Relaxed crystal structures

Cs3NaRuH6 (R-3m), relaxed in r2SCAN:
{"group": "R-3m", "cell": {"a": 12.388, "c": 5.775}, "sites": [["Cs", "9d", 0.5, 0, 0.5], ["Na", "3b", 0, 0, 0.5], ["Ru", "3a", 0, 0, 0], ["H", "18h", 0.0667, 0.9333, 0.1776]]}

ScMgRuH6 (F-43m), relaxed in r2SCAN:
{"group": "F-43m", "cell": {"a": 6.652}, "sites": [["Mg", "4c", 0.25, 0.25, 0.25], ["Sc", "4d", 0.75, 0.75, 0.75], ["Ru", "4a", 0, 0, 0], ["H", "24f", 0.2563, 0, 0]]}

YMgRuH6 (F-43m), relaxed in r2SCAN:
{"group": "F-43m", "cell": {"a": 6.879}, "sites": [["Mg", "4c", 0.25, 0.25, 0.25], ["Y", "4d", 0.75, 0.75, 0.75], ["Ru", "4a", 0, 0, 0], ["H", "24f", 0.2504, 0, 0]]}

K2RuInH6 (Fm-3m), relaxed in r2SCAN:
{"group": "Fm-3m", "cell": {"a": 7.831}, "sites": [["K", "8c", 0.25, 0.25, 0.25], ["In", "4b", 0.5, 0.5, 0.5], ["Ru", "4a", 0, 0, 0], ["H", "24e", 0.2265, 0, 0]]}

YRuZnH6 (F-43m), relaxed in r2SCAN:
{"group": "F-43m", "cell": {"a": 6.814}, "sites": [["Zn", "4c", 0.25, 0.25, 0.25], ["Y", "4d", 0.75, 0.75, 0.75], ["Ru", "4a", 0, 0, 0], ["H", "24f", 0.2517, 0, 0]]}

YRuCdH6 (F-43m), relaxed in r2SCAN:
{"group": "F-43m", "cell": {"a": 6.963}, "sites": [["Cd", "4c", 0.25, 0.25, 0.25], ["Y", "4d", 0.75, 0.75, 0.75], ["Ru", "4a", 0, 0, 0], ["H", "24f", 0.2472, 0, 0]]}

LaRuCdH6 (F-43m), relaxed in r2SCAN:
{"group": "F-43m", "cell": {"a": 7.23}, "sites": [["Cd", "4c", 0.25, 0.25, 0.25], ["La", "4d", 0.75, 0.75, 0.75], ["Ru", "4a", 0, 0, 0], ["H", "24f", 0.2386, 0, 0]]}

LuRuCdH6 (F-43m), relaxed in r2SCAN:
{"group": "F-43m", "cell": {"a": 6.869}, "sites": [["Cd", "4c", 0.25, 0.25, 0.25], ["Lu", "4d", 0.75, 0.75, 0.75], ["Ru", "4a", 0, 0, 0], ["H", "24f", 0.2506, 0, 0]]}

YRuCdH6 (R3m), relaxed in r2SCAN:
{"group": "R3m", "cell": {"a": 4.767, "c": 13.188}, "sites": [["Y", "3a", 0, 0, 0], ["Ru", "3a", 0, 0, 0.2313], ["Cd", "3a", 0, 0, 0.5045], ["H", "9b", 0.1638, 0.8362, 0.3171], ["H", "9b", 0.1717, 0.8283, 0.8212]]}

LuRuCdH6 (F-43m), relaxed in PBEsol:
{"group": "F-43m", "cell": {"a": 6.793}, "sites": [["Cd", "4c", 0.25, 0.25, 0.25], ["Lu", "4d", 0.75, 0.75, 0.75], ["Ru", "4a", 0, 0, 0], ["H", "24f", 0.2545, 0, 0]]}

LuRuCdH6 (R3m), relaxed in PBEsol:
{"group": "R3m", "cell": {"a": 4.721, "c": 12.233}, "sites": [["Lu", "3a", 0, 0, 0], ["Ru", "3a", 0, 0, 0.2424], ["Cd", "3a", 0, 0, 0.4971], ["H", "9b", 0.1703, 0.8297, 0.3305], ["H", "9b", 0.1675, 0.8325, 0.8256]]}
